Relaxed structures: Fm-3m CaSe(100) on Ima2 Sr2In2O5(100)

2 cells of CaSe(100) on 1 of Sr2In2O5(100), with [010] along [001]; the film is strained by +2.3% and −1.7% in the plane and +0.1% along its normal. The learned potential PET-MAD placed the film on the substrate, for up to three pairs of terminations. DFT then relaxed up to 6 Å on each side of the interface, with the rest of the substrate held and the rest of the film rigid, and the same atoms of each slab alone.

The interface (14 Ca, 12 In, 30 O, 14 Se and 12 Sr atoms), relaxed in r2SCAN+rVV10:
82
Lattice="5.8194 0 0 0 6.0588 0 0 0 57.6" pbc="T T F"
O 2.901 3.75 6.978
In 2.843 5.621 7.312
O 2.644 0.558 8.996
O 5.486 2.569 9.188
Sr 3.045 2.961 9.371
Sr 0.003 0.275 9.668
O 1.442 4.578 10.998
O 4.338 4.659 11.011
In 5.775 3.071 11.2
In 2.863 0.038 11.343
O 1.397 1.531 11.548
O 4.327 1.492 11.629
Sr 2.935 3.174 12.964
Sr 0.026 5.915 12.964
O 5.522 3.508 13.458
O 2.612 5.58 13.458
In 3.099 0.377 15.229
O 5.189 0.711 15.229
O 2.279 2.318 15.229
In 0.189 2.652 15.229
O 5.522 3.508 17.001
O 2.612 5.58 17.001
Sr 2.935 3.174 17.495
Sr 0.026 5.915 17.495
O 4.338 1.479 18.926
O 1.429 1.55 18.926
In 2.86 0 19.193
In 5.77 3.029 19.193
O 1.429 4.509 19.46
O 4.338 4.579 19.46
Sr 0.026 0.144 20.891
Sr 2.935 2.885 20.891
O 2.612 0.479 21.385
O 5.522 2.551 21.385
In 0.189 3.407 23.156
O 2.279 3.741 23.156
O 5.189 5.347 23.156
In 3.099 5.682 23.156
O 2.612 0.479 24.928
O 5.522 2.551 24.928
Sr 2.944 2.859 25.427
Sr 5.764 0.151 25.456
O 1.406 4.515 26.381
In 0.001 3.102 26.95
O 4.323 4.543 27.046
In 2.767 5.994 27.122
O 1.449 1.659 27.405
O 4.35 1.513 27.532
Sr 3.029 3.063 29.049
O 2.034 5.216 28.998
Sr 0.037 0.385 29.22
O 1.819 1.621 30.631
O 4.545 4.818 30.554
In 2.853 5.928 30.756
Se 4.615 1.611 32.731
Ca 4.802 4.576 32.75
Ca 1.674 1.875 32.825
Se 1.829 4.801 32.915
Ca 4.675 1.684 35.747
Se 1.768 1.749 35.803
Se 4.723 4.719 35.781
Ca 1.814 4.784 35.849
Ca 1.79 1.72 38.744
Se 4.699 1.72 38.744
Se 1.79 4.749 38.744
Ca 4.699 4.749 38.744
Se 1.79 1.72 41.708
Ca 4.699 1.72 41.708
Ca 1.79 4.749 41.708
Se 4.699 4.749 41.708
Ca 1.79 1.72 44.672
Se 4.699 1.72 44.672
Se 1.79 4.749 44.672
Ca 4.699 4.749 44.672
Se 1.79 1.721 47.607
Ca 4.701 1.723 47.649
Ca 1.791 4.752 47.649
Se 4.7 4.75 47.607
Ca 1.792 1.722 50.498
Ca 4.701 4.752 50.498
Se 4.701 1.723 50.612
Se 1.792 4.752 50.612

The strained slab of Fm-3m CaSe(100) alone (14 Ca and 14 Se atoms), relaxed in r2SCAN+rVV10:
28
Lattice="5.8194 0 0 0 6.0588 0 0 0 32" pbc="T T F"
Se 4.695 1.728 7.095
Se 1.784 4.757 7.098
Ca 1.784 1.729 7.211
Ca 4.694 4.756 7.21
Se 1.783 1.729 10.101
Ca 4.694 1.726 10.06
Ca 1.783 4.756 10.059
Se 4.694 4.756 10.1
Ca 1.784 1.726 13.037
Se 4.694 1.726 13.037
Se 1.784 4.755 13.037
Ca 4.694 4.755 13.037
Se 1.784 1.726 16.001
Ca 4.694 1.726 16.001
Ca 1.784 4.755 16.001
Se 4.694 4.755 16.001
Ca 1.784 1.726 18.965
Se 4.694 1.726 18.965
Se 1.784 4.755 18.965
Ca 4.694 4.755 18.965
Se 1.784 1.727 21.9
Ca 4.695 1.728 21.942
Ca 1.786 4.758 21.942
Se 4.694 4.756 21.9
Ca 1.786 1.728 24.791
Ca 4.696 4.757 24.791
Se 4.696 1.729 24.905
Se 1.786 4.758 24.905
